Relaxed point defects in NiThN2 (I4/mcm)

Each is one defect in a periodic cell, named by the atoms that it adds and removes. Nearby atoms may have rearranged, and its site needn't be the most stable one. Unless it was free, the lattice is the bulk crystal's, which may come from another functional.

One N vacancy (N31Ni16Th16), relaxed in r2SCAN:
63
Lattice="5.4495 5.4495 -6.8967 5.4495 5.4495 6.8967 5.4495 -5.4495 6.8967" pbc="T T T"
N 4.233 3.946 -3.454
Ni 5.458 5.444 -3.452
Ni 8.169 2.733 -3.445
N 6.958 4.233 -3.448
Th 5.453 2.715 -1.715
Th 8.17 5.455 -1.714
Ni 0.016 0.004 0
N 6.874 1.308 0
N 4.166 1.419 0
N 9.56 1.386 0
Ni 2.766 2.697 0
Ni 8.178 2.741 0
N 6.728 4.01 0
N 9.635 4.053 0
Ni 10.872 5.49 0
N 6.894 6.707 0
N 9.593 6.891 0
Ni 8.171 8.167 0
Th 2.731 -0.004 1.714
Th 8.167 -0.007 1.684
Th 5.453 2.715 1.715
Th 10.856 2.682 1.742
Th 8.17 5.455 1.714
Th 10.889 8.178 1.715
N 4.214 -1.488 3.41
N 3.944 1.219 3.448
N 9.423 1.249 3.38
N 6.671 1.508 3.443
Ni 8.169 2.733 3.445
N 6.958 4.233 3.448
N 12.396 4.222 3.43
Ni 10.901 5.447 3.434
N 9.394 6.669 3.448
Ni 8.172 -2.723 3.463
N 6.947 -1.227 3.467
Ni 5.451 -0.003 3.463
N 12.136 1.489 3.486
N 4.233 3.946 3.454
N 9.663 3.962 3.486
Ni 5.458 5.444 3.452
N 12.12 6.957 3.454
Th 8.213 0.038 5.128
Th 5.407 -2.767 5.155
Th 5.44 2.728 5.181
Th 10.909 2.735 5.192
Th 8.18 5.446 5.182
Th 13.617 5.442 5.212
N 6.778 -3.989 6.897
N 9.321 -1.23 6.897
Ni 10.87 -0.01 6.897
N 6.944 1.147 6.897
N 9.653 1.478 6.897
Ni 8.164 2.696 6.897
N 6.734 4.003 6.897
N 12.195 4.021 6.897
N 14.932 4.149 6.897
N 9.432 4.169 6.897
Ni 10.891 5.446 6.897
Th 10.909 2.735 8.601
Th 8.213 0.038 8.665
Ni 8.172 -2.723 10.33
N 12.136 1.489 10.307
N 9.423 1.249 10.413
